Relaxed point defects in CsGaSi2Sb4Se12 (P-42c)

Each is one defect in a periodic cell, named by the atoms that it adds and removes. Nearby atoms may have rearranged, and its site needn't be the most stable one. Unless it was free, the lattice is the bulk crystal's, which may come from another functional.

Cs in place of one Se atom (Cs5Ga4Sb16Se47Si8, charge -2, atomic moments summing to 0.5 μB), loosely relaxed in r2SCAN+rVV10:
80
Lattice="0 10.6888 -10.273 10.6888 0 -10.273 -10.6888 0 -10.273" pbc="T T T"
Se 1.592 9.547 -26.906
Sb 2.42 7.832 -25.177
Se 4.403 9.398 -24.451
Se -1.304 9.133 -24.301
Cs -0.093 5.336 -23.155
Si 5.529 8.071 -22.952
Se 1.081 9.013 -21.973
Se 4.048 6.662 -21.917
Se -4.328 9.21 -21.635
Se 6.647 9.517 -21.605
Sb 2.257 2.708 -20.798
Sb -2.373 7.727 -20.792
Ga 10.172 10.576 -20.424
Sb 2.837 8.276 -20.246
Sb -7.042 7.67 -19.957
Se 1.297 6.291 -19.513
Se 1.563 0.7 -19.366
Se -1.297 4.234 -19.37
Se -1.616 9.566 -19.18
Se 3.971 3.661 -19.068
Se -3.984 6.793 -18.951
Se 6.597 6.802 -19.003
Se 8.695 9.806 -18.615
Si -7.991 5.518 -18.074
Si 2.677 5.219 -18.01
Si 7.95 5.389 -18.021
Cs -5.376 10.641 -17.963
Si -2.624 5.334 -17.88
Cs 5.216 10.684 -17.941
Se 4.022 6.732 -16.965
Se 6.582 3.885 -16.938
Se 1.639 9.651 -16.91
Se -4.083 3.952 -16.807
Se -6.686 6.916 -16.79
Se -1.447 1.407 -16.698
Se 9.425 6.39 -16.577
Se 1.295 4.124 -16.546
Se -1.222 6.385 -16.41
Sb 7.715 8.238 -15.813
Sb 2.894 2.239 -15.661
Sb -2.88 8.243 -15.625
Sb 2.02 7.515 -15.521
Ga -0.047 0.036 -15.286
Sb 8.272 2.934 -15.227
Sb -2.433 3.036 -14.992
Se 4.581 9.308 -14.55
Se -4.291 1.332 -14.29
Se 6.462 1.309 -14.26
Se 3.884 4.019 -14.008
Se 6.936 6.522 -13.968
Se -1.089 9.176 -14.04
Se 1.174 1.599 -13.877
Se -6.869 4.102 -13.84
Se -3.733 6.639 -13.754
Si 5.405 7.917 -13.031
Si -5.381 2.698 -12.829
Si 5.345 2.716 -12.847
Cs -0.068 5.207 -12.752
Cs 1.895 9.55 -12.324
Se 3.799 6.568 -12.064
Se -1.225 1.592 -11.724
Se -3.989 4.095 -11.683
Se 6.7 4.176 -11.733
Se 9.449 1.714 -11.617
Se -6.418 1.258 -11.393
Se 4.298 1.328 -11.354
Sb 2.418 2.959 -10.544
Sb -1.901 8.231 -10.392
Ga -0.038 0.005 -10.345
Sb -2.934 2.398 -9.979
Sb 7.665 2.478 -9.98
Se 1.292 6.536 -9.271
Se -1.309 4.237 -9.156
Se 1.573 1.138 -8.951
Se 4.034 3.887 -8.724
Se -1.714 1.106 -6.614
Se 1.32 4.401 -6.265
Sb 2.87 2.509 -5.418
Ga -0.022 0.043 -5.292
Se 0.976 1.73 -3.842

Cs in place of one Sb atom (Cs5Ga4Sb15Se48Si8, charge -2), relaxed in r2SCAN+rVV10:
80
Lattice="0 10.6888 -10.273 10.6888 0 -10.273 -10.6888 0 -10.273" pbc="T T T"
Se 1.574 9.543 -27.071
Ga -0.007 10.58 -25.573
Sb 2.494 7.82 -25.354
Se 4.473 9.419 -24.792
Se -1.24 8.961 -24.316
Si -5.299 8.025 -23.128
Cs 0.143 5.418 -23.043
Se 3.859 6.646 -22.431
Se 0.573 8.954 -21.832
Se 6.502 9.333 -21.831
Se -4.186 9.386 -21.687
Sb -2.116 7.929 -20.825
Sb 2.398 3.009 -20.71
Sb -7.801 8.289 -20.305
Cs 3.383 8.78 -19.805
Se -1.271 4.144 -19.498
Se 1.353 5.95 -19.516
Se 1.566 1.12 -19.163
Se 9.001 9.6 -19.15
Se -3.956 6.793 -19.056
Se 6.549 6.783 -19.112
Se -1.825 9.807 -19.098
Se 4.085 3.639 -18.831
Si -2.592 5.328 -18.052
Si -8.009 5.336 -17.97
Si 7.949 5.356 -18.003
Cs -5.373 10.67 -18.032
Si 2.581 5.115 -17.902
Se -4.001 3.925 -16.889
Se -6.609 6.788 -16.916
Se 6.603 3.925 -16.831
Se 3.969 6.61 -16.809
Se 1.635 9.597 -16.831
Se -1.536 1.147 -16.715
Se -1.119 6.389 -16.652
Se 9.359 6.464 -16.603
Se 1.253 4.016 -16.373
Sb -2.759 8.252 -15.865
Sb 7.688 8.274 -15.779
Sb 2.872 2.183 -15.526
Sb -2.375 2.938 -15.101
Sb 8.334 2.989 -15.102
Sb 2.358 7.802 -15.143
Se 6.49 1.324 -14.275
Se -4.285 1.36 -14.27
Se 4.285 9.392 -14.338
Se -3.74 6.608 -14.111
Se -1.078 9.062 -14.096
Se -6.893 4.082 -13.995
Se 6.751 6.599 -13.985
Se 3.859 3.974 -13.882
Se 1.181 1.362 -13.795
Si -5.276 7.918 -13.031
Si -5.44 2.747 -12.851
Cs -0.04 5.356 -12.867
Si 5.366 2.669 -12.809
Se -4.082 4.214 -11.751
Se 3.904 6.636 -11.79
Se 9.51 1.569 -11.729
Se -1.276 1.75 -11.737
Se 6.765 4.104 -11.728
Se 1.072 9.046 -11.668
Se -6.446 1.315 -11.409
Se 4.302 1.275 -11.329
Sb 2.414 2.933 -10.574
Sb -2.398 7.769 -10.535
Ga 10.649 0.013 -10.282
Ga -0.174 0.101 -10.332
Sb 7.736 2.358 -10.054
Sb -3.074 2.475 -10.092
Se -1.386 4.269 -9.194
Se 1.303 6.378 -9.203
Se 1.47 1.231 -8.942
Se 4.073 3.884 -8.774
Cs 5.617 0.379 -7.465
Se -1.551 1.257 -6.519
Se 1.268 4.259 -6.27
Sb 2.86 2.347 -5.427
Ga 0.014 0.034 -5.143
Se 1.131 1.605 -3.709

Cs in place of one Sb atom (Cs5Ga4Sb15Se48Si8, charge -1, atomic moments summing to 0.6 μB), relaxed in r2SCAN+rVV10:
80
Lattice="0 10.6888 -10.273 10.6888 0 -10.273 -10.6888 0 -10.273" pbc="T T T"
Se 1.532 9.486 -27.031
Sb 2.494 7.772 -25.32
Se 4.449 9.388 -24.758
Se -1.276 9.283 -24.152
Cs 0.13 5.281 -23.019
Se 3.863 6.628 -22.399
Se 0.637 8.963 -22.208
Se 6.489 9.336 -21.786
Se -4.291 9.354 -21.629
Sb -2.361 7.773 -20.786
Sb 2.412 2.973 -20.695
Ga -0.002 0.014 -20.538
Sb -7.815 8.266 -20.288
Cs 3.371 8.781 -19.86
Se 1.313 6.027 -19.56
Se -1.284 4.152 -19.496
Se -1.716 9.686 -19.207
Se 1.615 1.087 -19.132
Se -4.049 6.748 -19.05
Se 9.039 9.618 -19.13
Se 6.614 6.875 -18.966
Se 4.083 3.711 -18.846
Si 2.567 5.205 -17.961
Si -2.622 5.292 -18.043
Cs -5.367 10.683 -18
Si 8.008 5.404 -17.905
Se -4.043 3.917 -16.887
Se -6.645 6.742 -16.919
Se 1.633 9.598 -16.859
Se 6.634 3.977 -16.782
Se 3.978 6.671 -16.85
Se -1.534 1.19 -16.739
Se -1.182 6.409 -16.669
Se 9.454 6.475 -16.473
Se 1.267 4.126 -16.392
Sb -2.805 8.267 -15.81
Sb 2.904 2.293 -15.593
Sb 7.765 8.263 -15.647
Ga 0.04 0.003 -15.337
Sb 2.354 7.812 -15.171
Sb 8.363 2.921 -15.119
Sb -2.388 2.961 -15.104
Se 6.495 1.282 -14.306
Se 4.293 9.379 -14.337
Se -4.284 1.381 -14.244
Se -3.72 6.595 -14.057
Se -1.074 9.074 -14.107
Se -6.902 4.085 -13.973
Se 1.177 1.522 -13.868
Se 3.92 4.016 -13.909
Se 6.803 6.604 -13.888
Si -5.274 7.905 -12.993
Si 5.386 2.649 -12.853
Cs -0.03 5.406 -12.862
Si -5.442 2.763 -12.826
Si 5.328 7.995 -12.837
Se -1.297 1.801 -11.758
Se 3.851 6.6 -11.791
Se 9.561 1.581 -11.708
Se 6.793 4.055 -11.749
Se -4.082 4.216 -11.7
Se 1.083 9.047 -11.664
Se -6.43 1.312 -11.385
Se 4.303 1.267 -11.385
Sb 2.399 2.895 -10.634
Ga -0.203 0.032 -10.526
Sb -2.388 7.789 -10.495
Sb 7.751 2.322 -10.051
Sb -3.043 2.503 -10.032
Se -1.37 4.331 -9.153
Se 1.285 6.352 -9.204
Se 1.449 1.093 -9.092
Se 4.031 3.802 -8.783
Si 2.656 5.281 -7.713
Cs 5.66 0.316 -7.442
Se -1.564 1.214 -6.583
Se 1.264 4.189 -6.281
Sb 2.894 2.326 -5.413
Ga 0.01 0.033 -5.187
Se 1.137 1.572 -3.727

Ga in place of one Se atom (Cs4Ga5Sb16Se47Si8, charge +1), loosely relaxed in r2SCAN+rVV10:
80
Lattice="0 10.6888 -10.273 10.6888 0 -10.273 -10.6888 0 -10.273" pbc="T T T"
Ga -0.028 10.664 -30.763
Se 1.634 9.562 -27.015
Ga 0.027 10.681 -25.587
Sb 2.474 7.755 -25.411
Se 4.393 9.314 -24.582
Se -1.115 9.006 -24.283
Cs -0.024 5.209 -23.375
Si -5.273 8.1 -23.05
Se 1.249 9.073 -22.225
Se 3.97 6.649 -21.873
Se 6.61 9.392 -21.753
Se -4.107 9.407 -21.565
Sb -2.376 7.511 -20.948
Sb 2.174 2.898 -20.795
Ga 0.098 10.56 -20.745
Sb 3.103 8.728 -20.47
Sb -7.857 8.3 -20.297
Se -1.147 4.454 -19.503
Se -0.948 8.912 -19.195
Se 1.561 1.114 -19.075
Se 3.602 4.3 -19.104
Se -4.029 6.784 -19.085
Se 9.046 9.586 -19.073
Se 6.54 6.843 -19.036
Ga 1.304 7.69 -18.719
Si 7.902 5.345 -18.012
Si -2.618 5.36 -17.986
Cs -5.543 10.648 -17.915
Si 2.249 5.604 -17.779
Se 6.485 3.847 -17.011
Se -4.002 3.864 -16.967
Se -6.608 6.764 -16.97
Se 1.756 9.418 -16.837
Se -1.589 1.128 -16.723
Se 4.014 6.652 -16.679
Se -1.317 6.427 -16.457
Se 9.305 6.357 -16.521
Se 1.103 4.305 -16.267
Sb -3.017 8.247 -15.651
Sb 7.791 8.33 -15.709
Ga -0.099 10.581 -15.65
Sb 2.825 2.455 -15.615
Sb -2.421 2.911 -15.1
Sb 2.48 7.757 -14.906
Se 6.431 1.256 -14.392
Se -4.372 1.359 -14.272
Se 4.291 9.496 -14.205
Se -1.155 9.095 -14.108
Se 1.094 1.647 -13.903
Se 3.918 4.071 -13.865
Se -3.844 6.518 -13.882
Se 6.758 6.683 -13.949
Se -6.961 4.064 -13.846
Si 5.451 2.694 -12.907
Si -5.45 2.717 -12.773
Si -5.268 7.935 -12.786
Cs -0.127 5.302 -12.736
Se 6.97 4.113 -11.935
Se 3.949 6.675 -11.758
Se 9.61 1.558 -11.712
Se -3.963 4.063 -11.675
Se 1.046 9.063 -11.68
Se -1.315 1.407 -11.621
Se 4.504 1.303 -11.359
Se -6.503 1.372 -11.247
Sb 2.506 2.817 -10.625
Sb -2.355 7.752 -10.444
Sb 7.925 2.528 -10.08
Sb -3.001 2.362 -9.931
Se 1.285 6.36 -9.222
Se -1.36 4.237 -9.149
Se 1.667 0.991 -9.009
Se 4.098 3.849 -8.823
Si 2.69 5.303 -7.766
Cs 5.52 0.097 -7.749
Se -1.743 0.882 -6.84
Se 1.283 4.224 -6.327
Sb 2.93 2.414 -5.451
Sb -2.409 2.756 -5.184
Se 1.044 1.479 -3.977

Ga in place of one Se atom (Cs4Ga5Sb16Se47Si8, charge +3), loosely relaxed in r2SCAN+rVV10:
80
Lattice="0 10.6888 -10.273 10.6888 0 -10.273 -10.6888 0 -10.273" pbc="T T T"
Se 1.594 9.538 -27.192
Sb -2.748 8.359 -25.883
Sb 2.4 7.719 -25.599
Ga 0.125 10.642 -25.626
Se 4.304 9.311 -24.719
Se -0.885 8.945 -24.224
Cs 0.005 5.166 -23.437
Si -5.265 8.162 -23.07
Se 3.933 6.426 -22.188
Se 1.616 9.045 -21.968
Se 6.12 9.261 -21.679
Se -4.079 9.462 -21.591
Sb -2.389 7.544 -21.028
Sb 2.131 2.883 -20.944
Sb 3.562 8.371 -20.51
Ga 0.383 10.572 -20.526
Sb -7.88 8.347 -20.333
Se -1.1 4.435 -19.549
Se 3.42 4.51 -19.271
Se 1.5 1.148 -19.188
Se -1.065 9.029 -19.219
Se 8.945 9.636 -19.191
Se -3.98 6.784 -19.111
Se 6.49 6.893 -18.905
Si -2.58 5.33 -18.06
Si 7.877 5.344 -17.961
Ga 0.452 7.452 -17.972
Si 2.128 5.61 -17.752
Se 6.416 3.866 -17.018
Se -6.552 6.811 -17.041
Se -3.914 3.892 -16.926
Se -1.516 1.069 -16.733
Se 3.885 6.683 -16.703
Se 1.516 9.345 -16.691
Se 9.334 6.337 -16.513
Se -1.323 6.47 -16.447
Se 1.05 4.241 -16.268
Sb -3.061 8.407 -15.71
Sb 2.887 2.485 -15.623
Ga -0.2 10.681 -15.499
Sb -2.314 2.842 -15.09
Sb 2.478 7.75 -14.782
Se 6.308 1.285 -14.379
Se -4.24 1.272 -14.263
Se 4.285 9.534 -14.244
Se -6.807 3.99 -13.979
Se -3.806 6.555 -14.028
Se -1.348 9.191 -14.002
Se 1.252 1.513 -13.915
Se 6.795 6.727 -13.911
Se 3.847 4.113 -13.817
Si -5.387 7.827 -13.057
Si 5.387 2.733 -12.869
Si -5.342 2.673 -12.817
Cs -0.04 5.211 -12.654
Se 6.912 4.152 -11.911
Se 9.536 1.579 -11.807
Se -3.806 4.016 -11.76
Se 3.973 6.726 -11.774
Se 0.98 9.003 -11.725
Se -0.995 1.412 -11.502
Se 4.452 1.339 -11.324
Se -6.446 1.432 -11.235
Sb 2.49 2.826 -10.474
Sb -2.54 7.759 -10.436
Ga -0.078 10.674 -10.338
Sb 7.902 2.532 -10.113
Sb -2.86 2.347 -9.967
Se 1.313 6.373 -9.248
Se -1.367 4.322 -9.137
Se 1.911 0.96 -8.771
Se 4.19 3.905 -8.841
Si 2.759 5.338 -7.815
Cs -5.565 0.061 -7.742
Cs 5.6 0.154 -7.595
Se -1.782 0.947 -6.769
Se 1.363 4.236 -6.379
Sb 2.933 2.355 -5.524
Sb -2.522 2.807 -5.126
Se 1.067 1.557 -3.938

Ga in place of one Se atom (Cs4Ga5Sb16Se47Si8, charge +5), loosely relaxed in r2SCAN+rVV10:
80
Lattice="0 10.6888 -10.273 10.6888 0 -10.273 -10.6888 0 -10.273" pbc="T T T"
Se 1.641 9.543 -27.073
Sb 2.504 7.715 -25.536
Ga 0.1 10.591 -25.537
Se 4.506 9.253 -24.693
Se -0.964 8.905 -24.184
Cs 0.073 5.207 -23.38
Se 3.932 6.512 -22.034
Se 1.548 9.074 -21.974
Se 6.244 9.289 -21.667
Se -4.272 9.395 -21.71
Sb -2.524 7.541 -21.191
Sb 2.197 2.705 -20.953
Sb 3.569 8.62 -20.538
Sb -2.726 2.545 -20.353
Sb -7.873 8.286 -20.412
Se -1.038 4.452 -19.579
Se -1.442 9.433 -19.502
Se 3.835 4.132 -19.328
Se 1.6 0.962 -19.214
Se -3.994 6.764 -19.181
Se 8.985 9.625 -19.132
Se 6.49 6.891 -18.88
Si -7.927 5.357 -18.052
Si -2.541 5.357 -18.147
Cs -5.516 10.67 -18.128
Si 7.88 5.352 -17.936
Ga -0.342 8.337 -17.774
Si 2.798 4.914 -17.556
Se 6.444 3.876 -16.953
Se -6.51 6.817 -17.03
Se -3.844 3.989 -16.902
Se 3.769 6.779 -16.866
Se -1.443 1.094 -16.694
Se 1.413 9.471 -16.712
Se -1.217 6.518 -16.564
Se 9.35 6.353 -16.511
Se 1.234 3.879 -16.411
Sb 7.918 8.348 -15.641
Sb -3.202 8.429 -15.561
Sb 3.027 2.097 -15.444
Sb 8.189 2.898 -15.297
Sb -2.304 2.84 -15.064
Sb 2.313 7.701 -14.82
Se 4.154 9.472 -14.4
Se -4.264 1.286 -14.335
Se 6.421 1.27 -14.295
Se -6.801 4.05 -13.952
Se 6.728 6.68 -13.996
Se -1.421 9.259 -13.953
Se 3.885 3.99 -13.871
Se -3.739 6.48 -13.936
Se 1.258 1.412 -13.774
Si -5.374 2.645 -12.862
Si -5.287 7.783 -12.926
Si 5.292 8.083 -12.947
Si 5.45 2.711 -12.822
Cs -0.083 5.197 -12.639
Se 3.816 6.65 -11.959
Se 6.936 4.154 -11.862
Se 9.613 1.594 -11.761
Se 0.94 8.94 -11.761
Se -1.146 1.528 -11.654
Se -3.949 4.033 -11.726
Se -6.473 1.243 -11.423
Se 4.473 1.343 -11.28
Sb 2.546 2.908 -10.491
Ga 0.338 0.078 -10.444
Sb -2.488 7.74 -10.368
Ga -0.074 10.61 -10.336
Sb -2.925 2.389 -9.974
Se -1.401 4.337 -9.151
Se 1.316 6.372 -9.226
Se 1.806 1.053 -8.844
Se 4.201 3.912 -8.777
Cs 5.657 0.287 -7.616
Se -1.753 1.07 -6.701
Se 1.352 4.302 -6.327
Sb 2.947 2.437 -5.501
Ga -0.262 0.144 -5.089
Se 1.146 1.596 -3.841

Ga in place of one Se atom (Cs4Ga5Sb16Se47Si8, charge -1), loosely relaxed in r2SCAN+rVV10:
80
Lattice="0 10.6888 -10.273 10.6888 0 -10.273 -10.6888 0 -10.273" pbc="T T T"
Se 1.629 9.466 -27.095
Sb 2.541 7.728 -25.467
Ga 0.126 10.559 -25.531
Se 4.383 9.346 -24.568
Se -1.037 8.92 -24.206
Cs -0.082 5.244 -23.362
Si 5.357 7.962 -23.035
Se 3.847 6.642 -21.931
Se 1.108 9.161 -21.861
Se 6.5 9.404 -21.684
Se -4.471 9.354 -21.647
Sb 2.165 2.899 -20.832
Sb -7.722 8.315 -20.5
Sb -1.262 7.534 -20.383
Sb 2.966 8.4 -20.187
Se -1.705 9.881 -19.371
Se -1.015 4.131 -19.306
Se 1.568 1.063 -19.141
Se 3.627 4.172 -19.089
Se -3.535 6.791 -19.091
Se 9.036 9.623 -19.104
Se 6.487 6.895 -18.998
Ga 0.925 7.168 -18.772
Si -7.894 5.42 -18.071
Cs -5.369 10.551 -18.126
Si 7.848 5.371 -17.996
Si -2.458 5.239 -17.895
Si 2.21 5.374 -17.735
Se 1.366 9.234 -17.13
Se 6.447 3.878 -16.984
Se -6.466 6.838 -16.997
Se -3.935 3.81 -16.891
Se 3.9 6.536 -16.668
Se -1.498 1.059 -16.602
Se 9.307 6.387 -16.566
Se -1.213 6.286 -16.271
Se 1.163 4.003 -16.211
Ga -0.213 10.589 -15.764
Sb -2.985 8.134 -15.692
Sb 7.832 8.363 -15.656
Sb 2.992 2.274 -15.594
Sb 8.217 2.921 -15.307
Sb 2.3 7.807 -15.094
Sb -2.394 2.833 -14.995
Se 4.147 9.5 -14.493
Se 6.494 1.283 -14.271
Se -4.352 1.274 -14.232
Se 6.647 6.712 -14.072
Se -1.256 9.184 -14.127
Se -6.968 3.997 -13.918
Se 3.958 3.996 -13.871
Se 1.433 1.293 -13.829
Se -3.868 6.539 -13.811
Si 5.279 8.166 -12.932
Si -5.5 2.64 -12.798
Si 5.483 2.701 -12.796
Cs -0.01 5.393 -12.721
Se 3.736 6.656 -12.068
Se -1.026 1.883 -11.79
Se 6.926 4.168 -11.784
Se 9.598 1.571 -11.745
Se -4.089 4.076 -11.721
Se 1.03 9.063 -11.748
Se -6.584 1.307 -11.294
Se 4.463 1.336 -11.275
Sb 2.553 2.99 -10.575
Sb -2.42 7.776 -10.432
Ga 0.048 0.25 -10.35
Ga -0.021 10.651 -10.284
Sb -2.919 2.38 -10.113
Sb 7.922 2.465 -10.045
Se -1.436 4.341 -9.197
Se 1.368 6.432 -9.238
Se 1.665 1.29 -8.879
Se 4.224 3.997 -8.839
Cs 5.486 0.055 -7.757
Se -1.836 1.121 -6.761
Se 1.37 4.352 -6.359
Sb 2.912 2.408 -5.564
Se 1.044 1.432 -4.109

Ga in place of one Se atom (Cs4Ga5Sb16Se47Si8, charge -3), loosely relaxed in r2SCAN+rVV10:
80
Lattice="0 10.6888 -10.273 10.6888 0 -10.273 -10.6888 0 -10.273" pbc="T T T"
Se 1.603 9.609 -27.21
Sb 2.336 7.737 -25.607
Se 4.156 9.42 -24.574
Se -1.055 9.101 -24.361
Cs 0.148 5.399 -23.157
Si -5.098 7.927 -23.109
Si 5.201 7.998 -23.145
Se 3.784 6.574 -22.052
Se 1.076 9.108 -21.84
Se 6.319 9.319 -21.656
Se -4.008 9.407 -21.722
Sb 2.458 2.833 -20.89
Sb -2.226 7.824 -20.68
Sb -7.57 8.549 -20.556
Sb 2.858 8.194 -20.201
Se 1.515 0.96 -19.45
Se 1.264 6.281 -19.478
Se -1.351 4.233 -19.419
Se 9.095 9.593 -19.402
Se -4.038 6.826 -19.059
Se 4.035 3.753 -19.026
Se 6.627 6.792 -19.033
Se -1.625 9.646 -18.967
Si -8.119 5.622 -18.118
Si -2.728 5.327 -17.959
Si 2.753 5.342 -17.97
Si 8.06 5.379 -17.948
Cs 5.261 10.593 -17.849
Se -6.581 6.989 -17.075
Se 4.079 6.792 -17.026
Se -1.656 1.082 -16.942
Se -4.164 3.891 -16.923
Se 6.657 3.919 -16.862
Se 1.279 4.225 -16.578
Se 9.465 6.539 -16.583
Se -1.36 6.399 -16.466
Se 1.499 9.351 -16.414
Sb 2.861 2.401 -15.672
Sb 7.753 8.346 -15.677
Sb -3.016 8.255 -15.642
Ga -0.009 0.007 -15.529
Sb -2.388 2.873 -15.256
Ga -0.036 10.609 -15.07
Sb 8.224 3.002 -14.974
Sb 2.269 7.883 -14.422
Se -4.155 1.241 -14.294
Se 6.315 1.356 -14.278
Se 4.514 9.28 -14.287
Se 1.038 1.605 -14.05
Se -6.869 3.9 -14.002
Se -4.129 6.56 -14.003
Se 3.769 4.101 -13.883
Se 7.056 6.564 -13.915
Se -1.314 8.958 -13.8
Si -5.277 2.687 -12.924
Si 5.215 2.721 -12.797
Cs -0.092 5.075 -12.836
Ga 1.458 9.37 -12.279
Se 9.437 1.792 -11.819
Se -3.804 4.11 -11.847
Se 6.625 4.127 -11.692
Se 4.181 6.59 -11.697
Se -1.095 1.58 -11.584
Se -6.226 1.304 -11.366
Se 4.17 1.298 -11.346
Ga -0.075 10.571 -10.778
Sb -2.445 7.703 -10.621
Sb 2.306 2.886 -10.419
Ga 0.021 0.023 -10.105
Sb 7.716 2.381 -10.047
Sb -2.912 2.482 -10.009
Se 1.364 6.783 -9.46
Se -1.234 4.283 -9.126
Se 3.974 4.064 -8.836
Se 1.648 1.095 -8.694
Cs -5.392 0.053 -7.714
Se 1.276 4.668 -6.352
Se -1.43 1.243 -6.249
Sb 2.867 1.971 -5.2
Se 1.437 1.044 -3.22

Ga in place of one Se atom (Cs4Ga5Sb16Se47Si8, charge +2, atomic moments summing to 0.5 μB), loosely relaxed in r2SCAN+rVV10:
80
Lattice="0 10.6888 -10.273 10.6888 0 -10.273 -10.6888 0 -10.273" pbc="T T T"
Se 1.61 9.538 -27.054
Ga 0.049 10.652 -25.58
Sb 2.453 7.718 -25.469
Se 4.35 9.305 -24.607
Se -1.026 8.951 -24.241
Cs -0.024 5.117 -23.418
Si -5.277 8.123 -23.079
Se 1.432 9.24 -22.179
Se 3.938 6.606 -21.949
Se 6.499 9.377 -21.71
Se -4.106 9.423 -21.594
Sb -2.406 7.501 -21.024
Sb 2.156 2.877 -20.818
Ga 0.166 10.648 -20.667
Ga 10.651 10.661 -20.504
Sb 3.074 8.534 -20.407
Sb -7.864 8.302 -20.316
Se -1.132 4.466 -19.541
Se -0.99 8.961 -19.256
Se 1.551 1.11 -19.085
Se 3.588 4.331 -19.145
Se -4.007 6.787 -19.116
Se 9.015 9.611 -19.09
Se 6.532 6.859 -18.994
Ga 1.038 7.616 -18.491
Si 7.898 5.346 -17.99
Si -2.586 5.371 -18.015
Cs -5.551 10.635 -17.944
Si 2.272 5.556 -17.751
Se -3.952 3.887 -16.96
Se 6.469 3.851 -17.006
Se -6.586 6.77 -16.992
Se 1.698 9.402 -16.814
Se -1.573 1.103 -16.697
Se 3.983 6.669 -16.677
Se 9.324 6.343 -16.511
Se -1.277 6.477 -16.499
Se 1.086 4.274 -16.27
Sb -3.024 8.273 -15.668
Sb 7.854 8.333 -15.673
Sb 2.848 2.439 -15.622
Ga -0.135 10.605 -15.621
Sb -2.389 2.904 -15.087
Sb 2.477 7.765 -14.857
Se 6.394 1.233 -14.402
Se -4.341 1.357 -14.265
Se 4.288 9.521 -14.234
Se -1.195 9.111 -14.087
Se 6.759 6.688 -13.95
Se 1.137 1.61 -13.902
Se -6.945 4.05 -13.865
Se 3.907 4.062 -13.865
Se -3.842 6.527 -13.903
Si 5.439 2.679 -12.909
Si -5.437 2.715 -12.776
Si -5.292 7.933 -12.833
Cs -0.13 5.309 -12.706
Se 6.965 4.102 -11.957
Se 3.939 6.695 -11.801
Se 9.607 1.555 -11.736
Se -3.96 4.071 -11.675
Se 1.027 9.052 -11.688
Se -1.257 1.439 -11.591
Se 4.489 1.309 -11.346
Se -6.494 1.378 -11.245
Sb 2.524 2.852 -10.587
Sb -2.401 7.766 -10.438
Sb 7.929 2.527 -10.1
Sb -2.992 2.38 -9.924
Se 1.296 6.356 -9.231
Se -1.363 4.256 -9.137
Se 1.72 1.045 -8.918
Se 4.153 3.879 -8.836
Si 2.718 5.305 -7.786
Cs 5.549 0.116 -7.705
Se -1.768 0.874 -6.832
Se 1.31 4.226 -6.347
Sb 2.947 2.408 -5.475
Sb -2.446 2.745 -5.172
Se 1.068 1.477 -3.984

Ga in place of one Se atom (Cs4Ga5Sb16Se47Si8, charge -2, atomic moments summing to 0.5 μB), loosely relaxed in r2SCAN+rVV10:
80
Lattice="0 10.6888 -10.273 10.6888 0 -10.273 -10.6888 0 -10.273" pbc="T T T"
Se 1.618 9.619 -27.217
Sb 2.325 7.812 -25.548
Se 4.141 9.439 -24.556
Se -1.056 9.103 -24.357
Cs 0.079 5.463 -23.104
Si -5.106 7.937 -23.082
Si 5.196 8 -23.14
Se 3.769 6.574 -22.07
Se 1.049 9.105 -21.818
Se -4.042 9.407 -21.681
Se 6.297 9.321 -21.649
Sb 2.46 2.847 -20.903
Sb -2.254 7.842 -20.621
Sb -7.62 8.5 -20.508
Sb 2.85 8.182 -20.206
Se 1.507 0.981 -19.479
Se 1.263 6.264 -19.495
Se 9.157 9.584 -19.48
Se -1.363 4.267 -19.438
Se 4.043 3.754 -19.038
Se 6.616 6.821 -19.034
Se -4.059 6.852 -19.001
Se -1.649 9.676 -18.924
Si -8.086 5.533 -18.082
Si 2.75 5.329 -17.983
Si 8.029 5.377 -17.972
Si -2.727 5.339 -17.947
Cs 5.283 10.547 -17.926
Se -1.66 1.047 -16.978
Se 4.064 6.796 -17.036
Se -6.618 6.914 -16.987
Se -4.143 3.873 -16.924
Se 6.658 3.903 -16.882
Se 1.271 4.218 -16.595
Se 9.456 6.468 -16.569
Se -1.344 6.398 -16.452
Se 1.501 9.339 -16.45
Sb 2.86 2.413 -15.671
Sb 7.795 8.28 -15.675
Sb -2.953 8.29 -15.624
Ga -0.013 0.004 -15.549
Sb -2.36 2.85 -15.298
Ga 0.013 10.613 -15.067
Sb 8.209 3.019 -14.95
Sb 2.277 7.868 -14.472
Se -4.162 1.24 -14.326
Se 6.29 1.375 -14.265
Se 4.509 9.267 -14.3
Se 1.02 1.605 -14.073
Se -6.797 3.97 -13.979
Se -4.094 6.602 -13.998
Se 3.73 4.11 -13.861
Se 7.066 6.559 -13.852
Se -1.256 8.975 -13.779
Si -5.258 2.669 -12.918
Cs -0.063 5.101 -12.861
Si 5.183 2.728 -12.781
Ga 1.484 9.369 -12.331
Se 9.481 1.867 -11.862
Se -3.795 4.102 -11.871
Se 6.583 4.127 -11.655
Se 4.158 6.594 -11.692
Se -1.091 1.566 -11.576
Se -6.22 1.306 -11.363
Se 4.131 1.285 -11.353
Ga -0.052 10.618 -10.86
Sb -2.463 7.702 -10.644
Sb 2.284 2.869 -10.398
Ga 0.002 0.014 -10.077
Sb 7.746 2.381 -10.079
Sb -2.914 2.47 -10.018
Se 1.346 6.694 -9.386
Se -1.266 4.314 -9.173
Se 3.996 4.014 -8.822
Se 1.653 1.066 -8.677
Cs -5.398 0.015 -7.682
Se 1.301 4.452 -6.319
Se -1.384 1.281 -6.204
Sb 2.795 2.24 -5.34
Se 1.514 1.063 -3.262
